Relaxed surfaces of LaIr2 (Fd-3m)

Miller indices refer to the conventional cell with roughly a = 7.7 Å. A slab's termination, or an adsorbate's site, needn't be the most stable one. Unless it was free, the lattice is the bulk crystal's, which may come from another functional.

A (111) slab (16 Ir and 8 La atoms), relaxed in RPBE:
24
Lattice="5.5039 0 0 0 9.5331 0 0 0 24.6279" pbc="T T F"
Ir 1.376 0.698 8.002
La 4.128 2.04 8.313
La 1.376 7.288 8.466
Ir 1.376 2.436 10.002
Ir 2.776 4.786 10.052
Ir 5.48 4.786 10.052
Ir 4.128 7.13 10.135
Ir 2.754 9.5 10.175
Ir 5.502 9.5 10.175
La 4.128 2.384 11.727
La 1.376 7.148 11.815
Ir 1.376 4.011 12.247
Ir 4.128 8.7 12.38
La 4.128 5.563 12.813
La 1.376 0.794 12.901
Ir 0.002 3.211 14.453
Ir 2.75 3.211 14.453
Ir 1.376 5.58 14.493
Ir 4.128 0.742 14.625
Ir 0.024 7.925 14.576
Ir 2.728 7.925 14.576
La 4.128 5.423 16.162
La 1.376 1.138 16.315
Ir 4.128 2.48 16.626

A (111) slab with N added as an adsorbate (32 Ir, 16 La and 1 N atoms), relaxed in RPBE with the first 26 atoms held:
49
Lattice="5.5039 9.5331 0 -5.5039 9.5331 0 0 0 24.6279" pbc="T T F"
Ir -4.128 10.231 6.752
Ir 1.376 10.231 6.752
La -1.376 11.573 7.063
La 4.128 11.573 7.063
La -4.128 7.288 7.216
La 1.376 7.288 7.216
Ir 1.376 2.436 8.752
Ir -2.728 4.786 8.802
Ir -0.024 4.786 8.802
Ir 1.376 11.969 8.752
Ir -2.728 14.319 8.802
Ir -0.024 14.319 8.802
Ir -1.376 7.13 8.885
Ir -2.75 9.5 8.925
Ir -0.002 9.5 8.925
Ir 2.754 9.5 8.925
Ir -1.376 16.663 8.885
Ir -0.002 19.033 8.925
La -1.376 2.384 10.477
La -1.376 11.917 10.477
La 1.376 7.148 10.565
La 1.376 16.681 10.565
Ir 1.376 4.011 10.997
Ir 1.376 13.544 10.997
Ir -1.376 8.7 11.13
Ir 4.128 8.7 11.13
La -1.36 5.572 11.599
La -4.128 10.329 11.629
La -1.392 15.104 11.599
La 1.376 10.307 11.682
Ir 0.001 3.22 13.215
Ir 0.001 12.728 13.177
Ir 2.751 12.726 13.177
Ir -2.753 12.753 13.213
Ir -2.759 7.896 13.332
Ir 1.378 15.115 13.261
Ir 0.007 17.427 13.332
Ir 1.375 5.477 13.36
Ir -1.347 10.284 13.366
Ir 4.1 10.282 13.366
Ir -0.07 7.98 13.458
Ir 2.822 7.981 13.458
N 1.376 7.099 14.469
La -1.522 5.282 15.024
La -4.126 10.538 14.975
La -1.233 14.816 15.023
La 1.378 10.858 15.184
Ir -1.408 2.487 15.393
Ir -1.345 12.023 15.393

A (111) slab with N added as an adsorbate (32 Ir, 16 La and 1 N atoms), relaxed in RPBE with the first 26 atoms held:
49
Lattice="5.5039 9.5331 0 -5.5039 9.5331 0 0 0 24.6279" pbc="T T F"
Ir -4.128 10.231 6.752
Ir 1.376 10.231 6.752
La -1.376 11.573 7.063
La 4.128 11.573 7.063
La -4.128 7.288 7.216
La 1.376 7.288 7.216
Ir 1.376 2.436 8.752
Ir -2.728 4.786 8.802
Ir -0.024 4.786 8.802
Ir 1.376 11.969 8.752
Ir -2.728 14.319 8.802
Ir -0.024 14.319 8.802
Ir -1.376 7.13 8.885
Ir -2.75 9.5 8.925
Ir -0.002 9.5 8.925
Ir 2.754 9.5 8.925
Ir -1.376 16.663 8.885
Ir -0.002 19.033 8.925
La -1.376 2.384 10.477
La -1.376 11.917 10.477
La 1.376 7.148 10.565
La 1.376 16.681 10.565
Ir 1.376 4.011 10.997
Ir 1.376 13.544 10.997
Ir -1.376 8.7 11.13
Ir 4.128 8.7 11.13
La -1.376 15.079 11.55
La -1.376 5.565 11.564
La -4.114 10.342 11.649
La 1.362 10.342 11.649
Ir 0.015 3.211 13.207
Ir 1.413 5.584 13.242
Ir 2.737 12.744 13.207
Ir 1.339 15.117 13.242
Ir -2.799 7.944 13.341
Ir 0.047 7.944 13.341
Ir 2.733 7.93 13.329
Ir 4.128 10.304 13.309
Ir -2.789 12.771 13.278
Ir 0.037 12.771 13.278
Ir 0.019 17.463 13.329
Ir -1.376 10.188 13.445
La -1.376 5.47 14.89
La -1.376 15.095 14.903
La -4.277 10.582 15.084
La 1.525 10.582 15.084
Ir -1.376 11.94 15.33
Ir -1.376 2.494 15.378
N -1.376 12.079 17.046

A (111) slab with N added as an adsorbate (32 Ir, 16 La and 1 N atoms), relaxed in RPBE with the first 26 atoms held:
49
Lattice="5.5039 9.5331 0 -5.5039 9.5331 0 0 0 24.6279" pbc="T T F"
Ir -4.128 10.231 6.752
Ir 1.376 10.231 6.752
La -1.376 11.573 7.063
La 4.128 11.573 7.063
La -4.128 7.288 7.216
La 1.376 7.288 7.216
Ir 1.376 2.436 8.752
Ir -2.728 4.786 8.802
Ir -0.024 4.786 8.802
Ir 1.376 11.969 8.752
Ir -2.728 14.319 8.802
Ir -0.024 14.319 8.802
Ir -1.376 7.13 8.885
Ir -2.75 9.5 8.925
Ir -0.002 9.5 8.925
Ir 2.754 9.5 8.925
Ir -1.376 16.663 8.885
Ir -0.002 19.033 8.925
La -1.376 2.384 10.477
La -1.376 11.917 10.477
La 1.376 7.148 10.565
La 1.376 16.681 10.565
Ir 1.376 4.011 10.997
Ir 1.376 13.544 10.997
Ir -1.376 8.7 11.13
Ir 4.128 8.7 11.13
La -1.375 5.558 11.561
La -4.116 10.345 11.646
La -1.381 15.079 11.553
La 1.373 10.335 11.714
Ir 0.02 3.207 13.196
Ir 1.412 5.588 13.248
Ir 0.019 12.744 13.231
Ir 2.739 12.745 13.236
Ir 1.347 15.108 13.233
Ir -2.781 7.923 13.333
Ir 2.745 7.922 13.327
Ir 0.039 7.951 13.341
Ir 4.163 10.296 13.335
Ir -2.8 12.786 13.334
Ir 0.025 17.452 13.322
Ir -1.398 10.224 13.398
La -1.367 5.499 14.882
La -1.359 15.025 14.901
La -4.188 10.569 15.072
La 1.577 10.603 15.288
Ir -1.237 11.864 15.337
Ir -1.337 2.501 15.379
N -0.265 11.562 16.772

A (111) slab with O added as an adsorbate (32 Ir, 16 La and 1 O atoms), relaxed in RPBE with the first 26 atoms held:
49
Lattice="5.5039 9.5331 0 -5.5039 9.5331 0 0 0 24.6279" pbc="T T F"
Ir -4.128 10.231 6.752
Ir 1.376 10.231 6.752
La -1.376 11.573 7.063
La 4.128 11.573 7.063
La -4.128 7.288 7.216
La 1.376 7.288 7.216
Ir 1.376 2.436 8.752
Ir -2.728 4.786 8.802
Ir -0.024 4.786 8.802
Ir 1.376 11.969 8.752
Ir -2.728 14.319 8.802
Ir -0.024 14.319 8.802
Ir -1.376 7.13 8.885
Ir -2.75 9.5 8.925
Ir -0.002 9.5 8.925
Ir 2.754 9.5 8.925
Ir -1.376 16.663 8.885
Ir -0.002 19.033 8.925
La -1.376 2.384 10.477
La -1.376 11.917 10.477
La 1.376 7.148 10.565
La 1.376 16.681 10.565
Ir 1.376 4.011 10.997
Ir 1.376 13.544 10.997
Ir -1.376 8.7 11.13
Ir 4.128 8.7 11.13
La -1.377 5.556 11.561
La -4.119 10.342 11.643
La -1.379 15.076 11.557
La 1.376 10.331 11.732
Ir 0.03 3.195 13.194
Ir 2.748 12.739 13.236
Ir 0.004 12.752 13.236
Ir 1.359 15.104 13.239
Ir 1.408 5.576 13.252
Ir -2.78 7.925 13.33
Ir 0.029 7.93 13.323
Ir 2.749 7.909 13.319
Ir 4.187 10.286 13.348
Ir -2.781 12.755 13.331
Ir 0.025 17.447 13.317
Ir -1.423 10.254 13.384
La -1.364 5.47 14.884
La -1.396 14.965 14.902
La -4.118 10.615 15.074
La 1.544 10.559 15.335
Ir -1.316 2.489 15.371
Ir -1.192 11.864 15.354
O -0.051 11.34 16.787

A (111) slab with O added as an adsorbate (32 Ir, 16 La and 1 O atoms), relaxed in RPBE with the first 26 atoms held:
49
Lattice="5.5039 9.5331 0 -5.5039 9.5331 0 0 0 24.6279" pbc="T T F"
Ir -4.128 10.231 6.752
Ir 1.376 10.231 6.752
La -1.376 11.573 7.063
La 4.128 11.573 7.063
La -4.128 7.288 7.216
La 1.376 7.288 7.216
Ir 1.376 2.436 8.752
Ir -2.728 4.786 8.802
Ir -0.024 4.786 8.802
Ir 1.376 11.969 8.752
Ir -2.728 14.319 8.802
Ir -0.024 14.319 8.802
Ir -1.376 7.13 8.885
Ir -2.75 9.5 8.925
Ir -0.002 9.5 8.925
Ir 2.754 9.5 8.925
Ir -1.376 16.663 8.885
Ir -0.002 19.033 8.925
La -1.376 2.384 10.477
La -1.376 11.917 10.477
La 1.376 7.148 10.565
La 1.376 16.681 10.565
Ir 1.376 4.011 10.997
Ir 1.376 13.544 10.997
Ir -1.376 8.7 11.13
Ir 4.128 8.7 11.13
La -4.128 10.357 11.615
La -1.317 5.574 11.733
La -1.432 15.106 11.728
La 1.377 10.281 11.899
Ir 1.38 5.567 13.219
Ir -0.012 12.728 13.166
Ir 2.761 12.73 13.166
Ir 1.375 15.152 13.156
Ir 0.025 3.223 13.277
Ir -0.011 7.895 13.298
Ir 2.765 7.893 13.299
Ir -2.779 7.951 13.335
Ir -2.78 12.755 13.276
Ir 0.025 17.484 13.336
Ir -1.372 10.278 13.367
Ir 4.126 10.28 13.365
La -4.13 10.437 14.951
La -2.152 5.276 15.333
La -0.614 14.813 15.327
Ir -1.414 2.464 15.368
Ir -1.348 11.995 15.366
La 1.371 11.816 15.858
O 1.366 14.157 16.331

A (111) slab with O added as an adsorbate (32 Ir, 16 La and 1 O atoms), relaxed in RPBE with the first 26 atoms held:
49
Lattice="5.5039 9.5331 0 -5.5039 9.5331 0 0 0 24.6279" pbc="T T F"
Ir -4.128 10.231 6.752
Ir 1.376 10.231 6.752
La -1.376 11.573 7.063
La 4.128 11.573 7.063
La -4.128 7.288 7.216
La 1.376 7.288 7.216
Ir 1.376 2.436 8.752
Ir -2.728 4.786 8.802
Ir -0.024 4.786 8.802
Ir 1.376 11.969 8.752
Ir -2.728 14.319 8.802
Ir -0.024 14.319 8.802
Ir -1.376 7.13 8.885
Ir -2.75 9.5 8.925
Ir -0.002 9.5 8.925
Ir 2.754 9.5 8.925
Ir -1.376 16.663 8.885
Ir -0.002 19.033 8.925
La -1.376 2.384 10.477
La -1.376 11.917 10.477
La 1.376 7.148 10.565
La 1.376 16.681 10.565
Ir 1.376 4.011 10.997
Ir 1.376 13.544 10.997
Ir -1.376 8.7 11.13
Ir 4.128 8.7 11.13
La -4.128 10.319 11.629
La 1.377 10.368 11.629
La -1.424 5.567 11.769
La -1.327 15.1 11.774
Ir 0.007 3.165 13.202
Ir 1.374 5.604 13.163
Ir -2.76 12.698 13.199
Ir 1.378 15.133 13.204
Ir -2.78 7.971 13.321
Ir 0.027 7.96 13.312
Ir 2.725 7.96 13.313
Ir -1.392 10.284 13.348
Ir 4.144 10.283 13.349
Ir 0.007 12.754 13.28
Ir 2.744 12.755 13.28
Ir 0.031 17.506 13.321
La 1.374 10.548 15.016
La -4.123 10.568 15.069
Ir -1.366 2.4 15.372
La -0.502 5.349 15.423
Ir -1.397 11.937 15.373
La -2.273 14.876 15.429
O 1.362 5.42 16.515

A (111) slab with O added as an adsorbate (32 Ir, 16 La and 1 O atoms), relaxed in RPBE with the first 26 atoms held:
49
Lattice="5.5039 9.5331 0 -5.5039 9.5331 0 0 0 24.6279" pbc="T T F"
Ir -4.128 10.231 6.752
Ir 1.376 10.231 6.752
La -1.376 11.573 7.063
La 4.128 11.573 7.063
La -4.128 7.288 7.216
La 1.376 7.288 7.216
Ir 1.376 2.436 8.752
Ir -2.728 4.786 8.802
Ir -0.024 4.786 8.802
Ir 1.376 11.969 8.752
Ir -2.728 14.319 8.802
Ir -0.024 14.319 8.802
Ir -1.376 7.13 8.885
Ir -2.75 9.5 8.925
Ir -0.002 9.5 8.925
Ir 2.754 9.5 8.925
Ir -1.376 16.663 8.885
Ir -0.002 19.033 8.925
La -1.376 2.384 10.477
La -1.376 11.917 10.477
La 1.376 7.148 10.565
La 1.376 16.681 10.565
Ir 1.376 4.011 10.997
Ir 1.376 13.544 10.997
Ir -1.376 8.7 11.13
Ir 4.128 8.7 11.13
La -1.376 5.561 11.566
La -4.112 10.342 11.649
La 1.36 10.342 11.649
La -1.376 15.071 11.555
Ir 0.021 3.205 13.211
Ir 1.411 5.58 13.24
Ir 2.731 12.738 13.211
Ir 1.341 15.113 13.24
Ir -2.787 7.95 13.333
Ir 0.035 7.95 13.333
Ir 2.732 7.93 13.323
Ir 4.128 10.3 13.319
Ir -2.779 12.751 13.303
Ir 0.027 12.751 13.303
Ir 0.02 17.463 13.323
Ir -1.376 10.246 13.431
La -1.376 5.456 14.89
La -1.376 15.077 14.896
La -4.242 10.582 15.071
La 1.49 10.582 15.071
Ir -1.376 2.488 15.376
Ir -1.376 11.962 15.367
O -1.376 11.969 17.156

A (111) slab (32 Ir and 16 La atoms), relaxed in RPBE with the first 26 atoms held:
48
Lattice="5.5039 9.5331 0 -5.5039 9.5331 0 0 0 24.6279" pbc="T T F"
Ir -4.128 10.231 6.752
Ir 1.376 10.231 6.752
La -1.376 11.573 7.063
La 4.128 11.573 7.063
La -4.128 7.288 7.216
La 1.376 7.288 7.216
Ir 1.376 2.436 8.752
Ir -2.728 4.786 8.802
Ir -0.024 4.786 8.802
Ir 1.376 11.969 8.752
Ir -2.728 14.319 8.802
Ir -0.024 14.319 8.802
Ir -1.376 7.13 8.885
Ir -2.75 9.5 8.925
Ir -0.002 9.5 8.925
Ir 2.754 9.5 8.925
Ir -1.376 16.663 8.885
Ir -0.002 19.033 8.925
La -1.376 2.384 10.477
La -1.376 11.917 10.477
La 1.376 7.148 10.565
La 1.376 16.681 10.565
Ir 1.376 4.011 10.997
Ir 1.376 13.544 10.997
Ir -1.376 8.7 11.13
Ir 4.128 8.7 11.13
La -1.377 5.561 11.565
La -4.128 10.326 11.65
La 1.376 10.326 11.648
La -1.376 15.095 11.565
Ir 0.002 3.21 13.201
Ir 1.376 5.577 13.248
Ir -2.755 12.742 13.202
Ir 0.003 12.738 13.2
Ir 2.747 12.739 13.202
Ir 1.375 15.11 13.247
Ir -2.776 7.922 13.323
Ir 0.023 7.922 13.323
Ir 2.729 7.921 13.323
Ir 0.024 17.455 13.323
Ir -1.378 10.273 13.373
Ir 4.129 10.273 13.373
La -1.38 5.411 14.914
La -1.376 14.944 14.914
La -4.131 10.681 15.068
La 1.376 10.671 15.066
Ir -1.377 2.479 15.377
Ir -1.373 12.013 15.377
